Relaxed surfaces of Nb3Ir5 (Fmm2)

Miller indices refer to the conventional cell with roughly a = 5.6 Å, b = 9.1 Å, c = 9.7 Å. A slab's termination, or an adsorbate's site, needn't be the most stable one. Unless it was free, the lattice is the bulk crystal's, which may come from another functional.

A (001) slab (10 Ir and 6 Nb atoms), relaxed in RPBE with the first 8 atoms held:
16
Lattice="5.3933 0 0 -2.437 4.8113 0 0 0 22.804" pbc="T T F"
Ir 0.686 1.116 6.256
Ir 2.271 3.695 6.256
Nb 3.251 1.316 6.87
Nb -0.295 3.495 6.87
Nb 0 0 8.631
Ir 1.478 2.406 8.609
Ir 2.697 0 9.285
Ir -1.219 2.406 9.285
Ir 0.773 1.259 11.023
Ir 2.183 3.553 11.023
Nb 3.591 1.108 11.766
Nb -0.634 3.704 11.766
Ir 0 0 13.492
Nb 1.478 2.406 13.518
Ir 2.697 0 14.019
Ir -1.219 2.406 14.019

A (001) slab (10 Ir and 6 Nb atoms), relaxed in RPBE with the first 8 atoms held:
16
Lattice="5.3933 0 0 -2.437 4.8113 0 0 0 22.804" pbc="T T F"
Ir 2.697 0 6.293
Ir -1.219 2.406 6.293
Ir 0 0 6.826
Nb 1.478 2.406 6.788
Nb 3.578 1.115 8.546
Nb -0.622 3.696 8.546
Ir 0.765 1.245 9.285
Ir 2.191 3.566 9.285
Ir 2.697 0 11.041
Ir -1.219 2.406 11.041
Ir 1.478 2.406 11.632
Nb 0 0 11.744
Nb 3.237 1.325 13.435
Nb -0.281 3.486 13.435
Ir 0.688 1.12 14.064
Ir 2.268 3.691 14.064

A (001) slab with CO added as an adsorbate (1 C, 10 Ir, 6 Nb and 1 O atoms), relaxed in RPBE with the first 8 atoms held:
18
Lattice="5.3933 0 0 -2.437 4.8113 0 0 0 22.804" pbc="T T F"
Ir 2.697 0 6.293
Ir -1.219 2.406 6.293
Ir 0 0 6.826
Nb 1.478 2.406 6.788
Nb 3.578 1.115 8.546
Nb -0.622 3.696 8.546
Ir 0.765 1.245 9.285
Ir 2.191 3.566 9.285
Ir 4.172 2.396 11.047
Ir 0.252 4.804 11.047
Ir 1.458 2.373 11.682
Nb 2.942 4.789 11.671
Nb 3.306 1.32 13.447
Nb -0.317 3.546 13.447
Ir 2.308 3.754 13.984
Ir 0.773 1.26 14.233
C 0.678 1.116 16.1
O 0.629 1.045 17.261

A (001) slab with CO added as an adsorbate (1 C, 10 Ir, 6 Nb and 1 O atoms), relaxed in RPBE with the first 8 atoms held:
18
Lattice="5.3933 0 0 -2.437 4.8113 0 0 0 22.804" pbc="T T F"
Ir 2.697 0 6.293
Ir -1.219 2.406 6.293
Ir 0 0 6.826
Nb 1.478 2.406 6.788
Nb 3.578 1.115 8.546
Nb -0.622 3.696 8.546
Ir 0.765 1.245 9.285
Ir 2.191 3.566 9.285
Ir 2.697 0 11.045
Ir -1.218 2.406 11.045
Ir 1.479 2.406 11.636
Nb 0 0 11.746
Nb 3.237 1.325 13.441
Nb -0.28 3.486 13.443
Ir 0.696 1.131 14.119
Ir 2.261 3.678 14.119
C -2.433 4.808 15.684
O -2.434 4.808 16.87
